Relaxed structures: P21/m PbTi3O7(001) on Pnnm RuSb2(010)

3 cells of PbTi3O7(001) on 4 of RuSb2(010), with [100] along [001]; the film is strained by +4.3% and −2.8% in the plane and −0.5% along its normal. The learned potential PET-MAD placed the film on the substrate, for up to three pairs of terminations. DFT then relaxed up to 6 Å on each side of the interface, with the rest of the substrate held and the rest of the film rigid, and the same atoms of each slab alone.

The interface (84 O, 12 Pb, 28 Ru, 56 Sb and 36 Ti atoms), relaxed in r2SCAN+rVV10:
216
Lattice="6.4025 0 0 0 11.9198 0 0 0 57.6" pbc="T T F"
Sb 1.6 4.1 6.55
Sb 4.801 4.1 6.55
Sb 1.6 10.06 6.55
Sb 4.801 10.06 6.55
Ru 0.001 5.875 7.689
Ru 3.203 5.875 7.689
Ru 0.001 11.835 7.689
Ru 3.203 11.835 7.689
Sb 1.603 1.877 8.465
Sb 4.805 1.877 8.465
Sb 1.603 7.837 8.465
Sb 4.805 7.837 8.465
Sb 3.2 4.862 9.992
Sb 6.401 4.862 9.992
Sb 3.2 10.822 9.992
Sb 6.401 10.822 9.992
Ru 1.598 2.97 10.907
Ru 4.799 2.97 10.907
Ru 1.598 8.929 10.907
Ru 4.799 8.929 10.907
Sb 0 1.085 11.859
Sb 3.201 1.085 11.859
Sb 0 7.045 11.859
Sb 3.201 7.045 11.859
Sb 1.601 4.065 13.311
Sb 4.802 4.065 13.311
Sb 1.601 10.025 13.311
Sb 4.802 10.025 13.311
Ru 0 0 14.259
Ru 3.201 0 14.259
Ru 0 5.96 14.259
Ru 3.201 5.96 14.259
Sb 1.601 1.895 15.207
Sb 4.802 1.895 15.207
Sb 1.601 7.855 15.207
Sb 4.802 7.855 15.207
Sb 0 4.875 16.66
Sb 3.201 4.875 16.66
Sb 0 10.835 16.66
Sb 3.201 10.835 16.66
Ru 1.601 2.98 17.607
Ru 4.802 2.98 17.607
Ru 1.601 8.94 17.607
Ru 4.802 8.94 17.607
Sb 0 1.085 18.555
Sb 3.201 1.085 18.555
Sb 0 7.045 18.555
Sb 3.201 7.045 18.555
Sb 1.601 4.065 20.008
Sb 4.802 4.065 20.008
Sb 1.601 10.025 20.008
Sb 4.802 10.025 20.008
Ru 0 0 20.956
Ru 3.201 0 20.956
Ru 0 5.96 20.956
Ru 3.201 5.96 20.956
Sb 1.601 1.895 21.904
Sb 4.802 1.895 21.904
Sb 1.601 7.855 21.904
Sb 4.802 7.855 21.904
Sb 0 4.875 23.356
Sb 3.201 4.875 23.356
Sb 0 10.835 23.356
Sb 3.201 10.835 23.356
Ru 1.6 2.998 24.296
Ru 4.8 3.006 24.312
Ru 1.599 8.956 24.319
Ru 4.794 8.938 24.356
Sb 3.197 1.12 25.213
Sb 6.397 1.114 25.202
Sb 0.01 7.056 25.23
Sb 3.184 7.055 25.239
Sb 1.609 4.113 26.66
Sb 4.803 4.093 26.732
Sb 1.589 10.058 26.726
Sb 4.773 10.138 26.698
Ru 3.17 0.114 27.522
Ru 6.383 0.082 27.503
Ru 0.047 6.025 27.554
Ru 3.167 6.028 27.576
Sb 4.827 7.811 28.483
Sb 1.525 1.898 28.553
Sb 4.795 1.878 28.64
Sb 1.59 7.848 28.694
O 4.927 8.195 30.466
O 4.202 4.297 31.089
O 4.152 0.142 31.156
Pb 2.499 10.428 31.336
Pb 2.825 2.259 31.371
Pb 2.571 5.969 31.398
Ti 5.729 8.197 32.129
O 1.075 0.172 32.182
Ti 5.591 0.235 32.229
Ti 5.608 4.241 32.203
O 1.083 4.288 32.152
O 5.452 2.232 32.426
O 5.465 6.24 32.432
O 1.079 8.175 32.361
O 5.497 10.144 32.442
O 2.991 10.23 33.624
O 2.99 6.123 33.708
O 3.002 2.23 33.818
O 4.832 8.191 33.919
O 4.973 0.239 34.002
O 4.988 4.225 33.991
Ti 4.76 6.259 34.22
Ti 4.749 10.137 34.209
Ti 4.775 2.252 34.254
Pb 1.781 0.216 34.544
Pb 1.77 4.189 34.572
Pb 1.842 8.171 34.585
O 0.226 2.209 34.974
O 0.212 6.257 34.971
O 0.206 10.102 34.968
O 4.427 2.277 36.194
O 4.409 6.239 36.178
O 4.4 10.209 36.166
Ti 6.336 2.144 36.781
Ti 6.336 6.117 36.781
Ti 6.336 10.091 36.781
O 6.272 0.282 37.141
O 1.814 2.252 37.088
O 6.272 4.255 37.141
O 1.814 6.225 37.088
O 6.272 8.229 37.141
O 1.814 10.198 37.088
Ti 3.412 2.336 37.799
Ti 3.412 6.309 37.799
Ti 3.412 10.282 37.799
O 3.636 0.292 38.208
O 3.636 4.265 38.208
O 3.636 8.238 38.208
O 5.463 2.26 38.642
O 5.463 6.233 38.642
O 5.463 10.207 38.642
Ti 5.686 0.215 39.045
Ti 5.686 4.188 39.045
Ti 5.686 8.161 39.045
O 2.827 2.268 39.707
O 2.827 6.241 39.707
O 2.827 10.214 39.707
O 0.883 0.291 39.756
O 0.883 4.265 39.756
O 0.883 8.238 39.756
Ti 2.76 0.415 40.067
Ti 2.76 4.389 40.067
Ti 2.76 8.362 40.067
O 4.675 0.267 40.678
O 4.675 4.24 40.678
O 4.675 8.214 40.678
O 2.446 0.321 41.874
O 2.446 4.294 41.874
O 2.446 8.267 41.874
Pb 0.772 2.255 42.111
Pb 0.772 6.228 42.111
Pb 0.772 10.201 42.111
Ti 4.267 0.204 42.659
Ti 4.267 4.177 42.659
Ti 4.267 8.15 42.659
O 4.101 2.293 42.916
O 4.101 6.266 42.916
O 4.101 10.239 42.916
O 6.045 0.326 43.121
O 6.045 4.3 43.121
O 6.045 8.273 43.121
O 1.573 2.218 44.288
O 1.573 6.191 44.288
O 1.573 10.165 44.288
O 3.515 0.258 44.488
O 3.515 4.231 44.488
O 3.515 8.204 44.488
Ti 3.354 2.355 44.74
Ti 3.354 6.328 44.74
Ti 3.354 10.301 44.74
Pb 0.446 0.311 45.298
Pb 0.446 4.284 45.298
Pb 0.446 8.257 45.298
O 5.169 2.224 45.534
O 5.169 6.197 45.534
O 5.169 10.17 45.534
O 2.983 2.329 46.708
O 2.983 6.303 46.708
O 2.983 10.276 46.708
Ti 4.885 2.17 47.367
Ti 4.885 6.144 47.367
Ti 4.885 10.117 47.367
O 0.361 2.347 47.552
O 0.361 6.32 47.552
O 0.361 10.294 47.552
O 4.857 0.343 47.792
O 4.857 4.316 47.792
O 4.857 8.289 47.792
Ti 1.951 2.352 48.27
Ti 1.951 6.325 48.27
Ti 1.951 10.298 48.27
O 2.057 0.352 48.621
O 2.057 4.325 48.621
O 2.057 8.298 48.621
O 4.02 2.32 49.216
O 4.02 6.293 49.216
O 4.02 10.266 49.216
Ti 4.302 0.305 49.757
Ti 4.302 4.278 49.757
Ti 4.302 8.251 49.757
O 1.323 2.314 50.124
O 1.323 6.288 50.124
O 1.323 10.261 50.124
Ti 1.343 0.423 50.357
Ti 1.343 4.396 50.357
Ti 1.343 8.37 50.357
O 5.843 0.308 50.6
O 5.843 4.281 50.6
O 5.843 8.254 50.6
O 2.986 0.32 51.094
O 2.986 4.293 51.094
O 2.986 8.267 51.094

The strained slab of P21/m PbTi3O7(001) alone (84 O, 12 Pb and 36 Ti atoms), relaxed in r2SCAN+rVV10:
132
Lattice="6.4025 0 0 0 11.9198 0 0 0 33.6" pbc="T T F"
O 4.284 0.337 6.792
O 4.285 4.31 6.792
O 4.284 8.283 6.792
Pb 2.662 2.029 7.06
Pb 2.662 6.002 7.06
Pb 2.662 9.975 7.06
O 1.09 0.337 7.909
O 1.09 4.311 7.909
O 1.09 8.284 7.909
Ti 5.615 0.28 7.96
Ti 5.615 4.253 7.96
Ti 5.615 8.226 7.96
O 5.526 2.294 8.223
O 5.526 6.268 8.223
O 5.526 10.241 8.223
O 3 2.216 9.323
O 3 6.19 9.323
O 3 10.163 9.323
O 4.902 0.277 9.747
O 4.902 4.251 9.747
O 4.902 8.224 9.747
Ti 4.762 2.316 9.972
Ti 4.762 6.289 9.972
Ti 4.762 10.262 9.972
Pb 1.797 0.251 10.202
Pb 1.797 4.224 10.202
Pb 1.797 8.197 10.202
O 0.206 2.218 10.705
O 0.206 6.191 10.705
O 0.206 10.164 10.705
O 4.393 2.291 11.904
O 4.393 6.264 11.904
O 4.393 10.238 11.904
Ti 6.324 2.153 12.515
Ti 6.324 6.126 12.515
Ti 6.324 10.099 12.515
O 1.802 2.26 12.822
O 1.802 6.233 12.822
O 1.802 10.207 12.822
O 6.26 0.291 12.875
O 6.26 4.264 12.875
O 6.26 8.237 12.875
Ti 3.4 2.344 13.532
Ti 3.4 6.317 13.532
Ti 3.4 10.291 13.532
O 3.624 0.3 13.942
O 3.624 4.274 13.942
O 3.624 8.247 13.942
O 5.452 2.269 14.375
O 5.452 6.242 14.375
O 5.452 10.215 14.375
Ti 5.674 0.223 14.779
Ti 5.674 4.197 14.779
Ti 5.674 8.17 14.779
O 2.816 2.277 15.441
O 2.816 6.25 15.441
O 2.816 10.223 15.441
O 0.872 0.3 15.49
O 0.872 4.273 15.49
O 0.872 8.247 15.49
Ti 2.748 0.424 15.8
Ti 2.748 4.397 15.8
Ti 2.748 8.371 15.8
O 4.663 0.276 16.412
O 4.663 4.249 16.412
O 4.663 8.222 16.412
O 2.434 0.329 17.608
O 2.434 4.302 17.608
O 2.434 8.276 17.608
Pb 0.76 2.263 17.845
Pb 0.76 6.237 17.845
Pb 0.76 10.21 17.845
Ti 4.255 0.213 18.393
Ti 4.255 4.186 18.393
Ti 4.255 8.159 18.393
O 4.09 2.301 18.65
O 4.09 6.275 18.65
O 4.09 10.248 18.65
O 6.033 0.335 18.854
O 6.033 4.308 18.854
O 6.033 8.281 18.854
O 1.562 2.227 20.022
O 1.562 6.2 20.022
O 1.562 10.173 20.022
O 3.503 0.267 20.221
O 3.503 4.24 20.221
O 3.503 8.213 20.221
Ti 3.342 2.363 20.474
Ti 3.342 6.337 20.474
Ti 3.342 10.31 20.474
Pb 0.435 0.319 21.032
Pb 0.435 4.293 21.032
Pb 0.435 8.266 21.032
O 5.157 2.232 21.268
O 5.157 6.205 21.268
O 5.157 10.179 21.268
O 2.972 2.338 22.442
O 2.972 6.311 22.442
O 2.972 10.285 22.442
Ti 4.873 2.179 23.101
Ti 4.873 6.152 23.101
Ti 4.873 10.126 23.101
O 0.349 2.356 23.285
O 0.349 6.329 23.285
O 0.349 10.302 23.285
O 4.845 0.351 23.526
O 4.845 4.324 23.526
O 4.845 8.298 23.526
Ti 1.939 2.36 24.003
Ti 1.939 6.334 24.003
Ti 1.939 10.307 24.003
O 2.046 0.36 24.355
O 2.046 4.333 24.355
O 2.046 8.307 24.355
O 4.008 2.329 24.95
O 4.008 6.302 24.95
O 4.008 10.275 24.95
Ti 4.29 0.314 25.491
Ti 4.29 4.287 25.491
Ti 4.29 8.26 25.491
O 1.312 2.323 25.858
O 1.312 6.296 25.858
O 1.312 10.27 25.858
Ti 1.331 0.432 26.091
Ti 1.331 4.405 26.091
Ti 1.331 8.378 26.091
O 5.831 0.316 26.334
O 5.831 4.29 26.334
O 5.831 8.263 26.334
O 2.974 0.329 26.827
O 2.974 4.302 26.827
O 2.974 8.275 26.827

The interface (84 O, 12 Pb, 28 Ru, 56 Sb and 36 Ti atoms), relaxed in r2SCAN+rVV10:
216
Lattice="6.4025 0 0 0 11.9198 0 0 0 57.6" pbc="T T F"
Sb 1.6 4.1 6.731
Sb 4.801 4.1 6.731
Sb 1.6 10.06 6.731
Sb 4.801 10.06 6.731
Ru 0.001 5.875 7.869
Ru 3.203 5.875 7.869
Ru 0.001 11.835 7.869
Ru 3.203 11.835 7.869
Sb 1.603 1.877 8.645
Sb 4.805 1.877 8.645
Sb 1.603 7.837 8.645
Sb 4.805 7.837 8.645
Sb 3.2 4.862 10.173
Sb 6.401 4.862 10.173
Sb 3.2 10.822 10.173
Sb 6.401 10.822 10.173
Ru 1.598 2.97 11.087
Ru 4.799 2.97 11.087
Ru 1.598 8.929 11.087
Ru 4.799 8.929 11.087
Sb 0 1.085 12.039
Sb 3.201 1.085 12.039
Sb 0 7.045 12.039
Sb 3.201 7.045 12.039
Sb 1.601 4.065 13.492
Sb 4.802 4.065 13.492
Sb 1.601 10.025 13.492
Sb 4.802 10.025 13.492
Ru 0 0 14.44
Ru 3.201 0 14.44
Ru 0 5.96 14.44
Ru 3.201 5.96 14.44
Sb 1.601 1.895 15.387
Sb 4.802 1.895 15.387
Sb 1.601 7.855 15.387
Sb 4.802 7.855 15.387
Sb 0 4.875 16.84
Sb 3.201 4.875 16.84
Sb 0 10.835 16.84
Sb 3.201 10.835 16.84
Ru 1.601 2.98 17.788
Ru 4.802 2.98 17.788
Ru 1.601 8.94 17.788
Ru 4.802 8.94 17.788
Sb 0 1.085 18.736
Sb 3.201 1.085 18.736
Sb 0 7.045 18.736
Sb 3.201 7.045 18.736
Sb 1.601 4.065 20.188
Sb 4.802 4.065 20.188
Sb 1.601 10.025 20.188
Sb 4.802 10.025 20.188
Ru 0 0 21.136
Ru 3.201 0 21.136
Ru 0 5.96 21.136
Ru 3.201 5.96 21.136
Sb 1.601 1.895 22.084
Sb 4.802 1.895 22.084
Sb 1.601 7.855 22.084
Sb 4.802 7.855 22.084
Sb 0 4.875 23.536
Sb 3.201 4.875 23.536
Sb 0 10.835 23.536
Sb 3.201 10.835 23.536
Ru 1.597 2.991 24.468
Ru 4.796 2.988 24.488
Ru 1.59 8.96 24.51
Ru 4.789 8.953 24.543
Sb 3.187 1.111 25.4
Sb 6.392 1.117 25.42
Sb 3.19 7.059 25.418
Sb 6.398 7.053 25.39
Sb 1.606 4.101 26.817
Sb 4.787 4.036 26.91
Sb 1.548 10.11 26.899
Sb 4.76 10.172 26.902
Ru 3.131 0.11 27.723
Ru 3.213 6.003 27.728
Ru 6.393 5.978 27.675
Ru 6.34 0.136 27.763
Sb 1.592 7.814 28.67
Sb 4.863 7.76 28.726
Sb 1.539 1.993 28.768
Sb 4.691 1.883 28.881
O 5.778 3.803 30.805
O 5.59 7.692 30.754
O 5.763 11.601 30.788
O 2.962 11.641 31.34
Ti 1.09 3.526 31.398
O 2.98 3.788 31.39
Ti 1.09 7.538 31.426
O 2.946 7.69 31.544
Ti 1.035 11.508 31.522
O 1.038 5.716 31.7
O 1.04 9.655 31.74
O 1.05 1.677 31.799
Ti 4.542 3.741 32.203
Ti 4.498 11.67 32.189
Ti 4.519 7.702 32.335
O 4.782 1.711 32.702
O 4.802 5.683 32.74
O 4.78 9.659 32.738
O 0.321 3.67 33.217
O 0.215 7.651 33.198
O 0.317 11.607 33.254
Ti 0.452 1.707 33.634
Ti 0.436 5.633 33.595
Ti 0.437 9.582 33.618
O 3.939 11.639 34.143
O 3.97 3.685 34.164
O 3.984 7.646 34.232
O 2.045 5.681 34.286
O 2.046 9.579 34.311
O 2.039 1.695 34.358
Ti 3.922 1.837 34.568
Ti 3.92 5.778 34.583
Ti 3.914 9.804 34.579
O 5.813 1.683 35.214
O 5.842 5.649 35.207
O 5.827 9.657 35.213
O 3.615 1.777 36.396
O 3.615 5.751 36.396
O 3.615 9.724 36.396
Pb 1.942 3.712 36.633
Pb 1.942 7.685 36.633
Pb 1.942 11.658 36.633
Ti 5.436 1.661 37.181
Ti 5.436 5.634 37.181
Ti 5.436 9.607 37.181
O 5.271 3.75 37.438
O 5.271 7.723 37.438
O 5.271 11.696 37.438
O 0.812 1.783 37.642
O 0.812 5.756 37.642
O 0.812 9.73 37.642
O 2.743 3.675 38.81
O 2.743 7.648 38.81
O 2.743 11.621 38.81
O 4.684 1.715 39.01
O 4.684 5.688 39.01
O 4.684 9.661 39.01
Ti 4.524 3.811 39.262
Ti 4.524 7.785 39.262
Ti 4.524 11.758 39.262
Pb 1.616 1.768 39.82
Pb 1.616 5.741 39.82
Pb 1.616 9.714 39.82
O 6.338 3.68 40.056
O 6.338 7.654 40.056
O 6.338 11.627 40.056
O 4.113 3.745 41.253
O 4.113 7.718 41.253
O 4.113 11.692 41.253
Ti 6.023 3.601 41.863
Ti 6.023 7.574 41.863
Ti 6.023 11.547 41.863
O 5.959 1.739 42.223
O 1.5 3.708 42.17
O 5.959 5.712 42.223
O 1.5 7.682 42.17
O 5.959 9.685 42.223
O 1.5 11.655 42.17
Ti 3.099 3.792 42.88
Ti 3.099 7.766 42.88
Ti 3.099 11.739 42.88
O 3.322 1.749 43.29
O 3.322 5.722 43.29
O 3.322 9.695 43.29
O 5.15 3.717 43.723
O 5.15 7.69 43.723
O 5.15 11.663 43.723
Ti 5.373 1.672 44.127
Ti 5.373 5.645 44.127
Ti 5.373 9.618 44.127
O 0.57 1.748 44.838
O 2.514 3.725 44.788
O 0.57 5.721 44.838
O 2.514 7.698 44.788
O 0.57 9.695 44.838
O 2.514 11.671 44.788
Ti 2.447 1.872 45.148
Ti 2.447 5.846 45.148
Ti 2.447 9.819 45.148
O 4.382 1.729 45.752
O 4.382 5.702 45.752
O 4.382 9.675 45.752
O 2.165 1.801 46.95
O 2.165 5.774 46.95
O 2.165 9.747 46.95
Pb 0.559 3.767 47.456
Pb 0.559 7.74 47.456
Pb 0.559 11.713 47.456
Ti 4.018 1.698 47.685
Ti 4.018 5.671 47.685
Ti 4.018 9.644 47.685
O 3.883 3.74 47.909
O 3.883 7.713 47.909
O 3.883 11.687 47.909
O 5.779 1.796 48.333
O 5.779 5.769 48.333
O 5.779 9.743 48.333
O 3.251 1.725 49.432
O 3.251 5.698 49.432
O 3.251 9.671 49.432
O 1.283 3.677 49.75
Ti 3.151 3.73 49.698
O 1.283 7.651 49.75
Ti 3.151 7.703 49.698
O 1.283 11.624 49.75
Ti 3.151 11.677 49.698
Pb 6.091 2.004 50.603
Pb 6.091 5.978 50.603
Pb 6.091 9.951 50.603
O 4.46 3.683 50.887
O 4.46 7.656 50.887
O 4.46 11.629 50.887

The strained slab of P21/m PbTi3O7(001) alone (84 O, 12 Pb and 36 Ti atoms), relaxed in r2SCAN+rVV10:
132
Lattice="6.4025 0 0 0 11.9198 0 0 0 33.6" pbc="T T F"
O 5.73 3.695 6.767
O 5.73 7.669 6.767
O 5.73 11.642 6.767
O 2.888 3.709 7.277
O 2.888 7.682 7.277
O 2.888 11.655 7.277
Ti 0.972 3.595 7.49
Ti 0.972 7.569 7.49
Ti 0.972 11.542 7.49
O 1.001 1.705 7.73
O 1.001 5.679 7.73
O 1.001 9.652 7.73
Ti 4.425 3.713 8.113
Ti 4.425 7.686 8.113
Ti 4.424 11.659 8.113
O 4.72 1.7 8.652
O 4.72 5.674 8.652
O 4.72 9.647 8.652
O 0.274 3.666 9.228
O 0.274 7.639 9.228
O 0.274 11.612 9.228
Ti 0.386 1.669 9.587
Ti 0.386 5.642 9.587
Ti 0.386 9.615 9.587
O 3.886 3.674 10.073
O 3.887 7.647 10.073
O 3.887 11.62 10.073
O 1.976 1.672 10.304
O 1.976 5.645 10.304
O 1.976 9.618 10.304
Ti 3.858 1.838 10.503
Ti 3.858 5.811 10.503
Ti 3.858 9.785 10.503
O 5.755 1.691 11.154
O 5.755 5.664 11.154
O 5.755 9.637 11.154
O 3.562 1.781 12.337
O 3.562 5.754 12.337
O 3.562 9.727 12.337
Pb 1.888 3.715 12.574
Pb 1.888 7.688 12.574
Pb 1.888 11.662 12.574
Ti 5.383 1.664 13.122
Ti 5.383 5.638 13.122
Ti 5.383 9.611 13.122
O 5.217 3.753 13.379
O 5.217 7.726 13.379
O 5.217 11.7 13.379
O 0.758 1.787 13.584
O 0.758 5.76 13.584
O 0.758 9.733 13.584
O 2.689 3.679 14.751
O 2.689 7.652 14.751
O 2.689 11.625 14.751
O 4.63 1.718 14.951
O 4.63 5.691 14.951
O 4.63 9.665 14.951
Ti 4.47 3.815 15.203
Ti 4.47 7.788 15.203
Ti 4.47 11.761 15.203
Pb 1.562 1.771 15.761
Pb 1.562 5.744 15.761
Pb 1.562 9.717 15.761
O 6.284 3.684 15.997
O 6.284 7.657 15.997
O 6.284 11.63 15.997
O 4.059 3.749 17.194
O 4.059 7.722 17.194
O 4.059 11.695 17.194
Ti 5.969 3.604 17.804
Ti 5.969 7.578 17.804
Ti 5.969 11.551 17.804
O 1.447 3.712 18.111
O 1.447 7.685 18.111
O 1.447 11.658 18.111
O 5.905 1.743 18.164
O 5.905 5.716 18.164
O 5.905 9.689 18.164
Ti 3.045 3.796 18.822
Ti 3.045 7.769 18.822
Ti 3.045 11.742 18.822
O 3.269 1.752 19.231
O 3.269 5.725 19.231
O 3.269 9.699 19.231
O 5.096 3.72 19.664
O 5.096 7.694 19.664
O 5.096 11.667 19.664
Ti 5.319 1.675 20.068
Ti 5.319 5.648 20.068
Ti 5.319 9.622 20.068
O 2.46 3.728 20.73
O 2.46 7.702 20.73
O 2.46 11.675 20.73
O 0.516 1.752 20.779
O 0.516 5.725 20.779
O 0.516 9.698 20.779
Ti 2.393 1.876 21.089
Ti 2.393 5.849 21.089
Ti 2.393 9.822 21.089
O 4.329 1.732 21.694
O 4.329 5.705 21.694
O 4.329 9.679 21.694
O 2.111 1.804 22.892
O 2.111 5.777 22.892
O 2.111 9.751 22.892
Pb 0.505 3.77 23.397
Pb 0.505 7.743 23.397
Pb 0.505 11.717 23.397
Ti 3.964 1.701 23.626
Ti 3.964 5.675 23.626
Ti 3.964 9.648 23.626
O 3.83 3.744 23.85
O 3.83 7.717 23.85
O 3.83 11.69 23.85
O 5.725 1.8 24.274
O 5.725 5.773 24.274
O 5.725 9.746 24.274
O 3.197 1.728 25.373
O 3.197 5.702 25.373
O 3.197 9.675 25.373
Ti 3.097 3.734 25.639
Ti 3.097 7.707 25.639
Ti 3.097 11.68 25.639
O 1.229 3.681 25.691
O 1.229 7.654 25.691
O 1.229 11.627 25.691
Pb 6.038 2.008 26.545
Pb 6.038 5.981 26.545
Pb 6.038 9.954 26.545
O 4.406 3.686 26.828
O 4.406 7.66 26.828
O 4.406 11.633 26.828
